Relaxed crystal structures

BaMgF4 (Cmcm), relaxed in r2SCAN:
{"group": "Cmcm", "cell": {"a": 4.154, "b": 14.268, "c": 5.75}, "sites": [["Ba", "4c", 0, 0.3562, 0.25], ["Mg", "4c", 0, 0.0914, 0.25], ["F", "4a", 0, 0, 0], ["F", "4c", 0, 0.5845, 0.25], ["F", "8f", 0, 0.1869, 0.0114]]}

LiBF4 (Cmcm), relaxed in PBE0:
{"group": "Cmcm", "cell": {"a": 5.146, "b": 7.7, "c": 6.465}, "sites": [["Li", "4a", 0, 0, 0], ["B", "4c", 0, 0.3446, 0.25], ["F", "8f", 0, 0.2415, 0.074], ["F", "8g", 0.2233, 0.4507, 0.25]]}
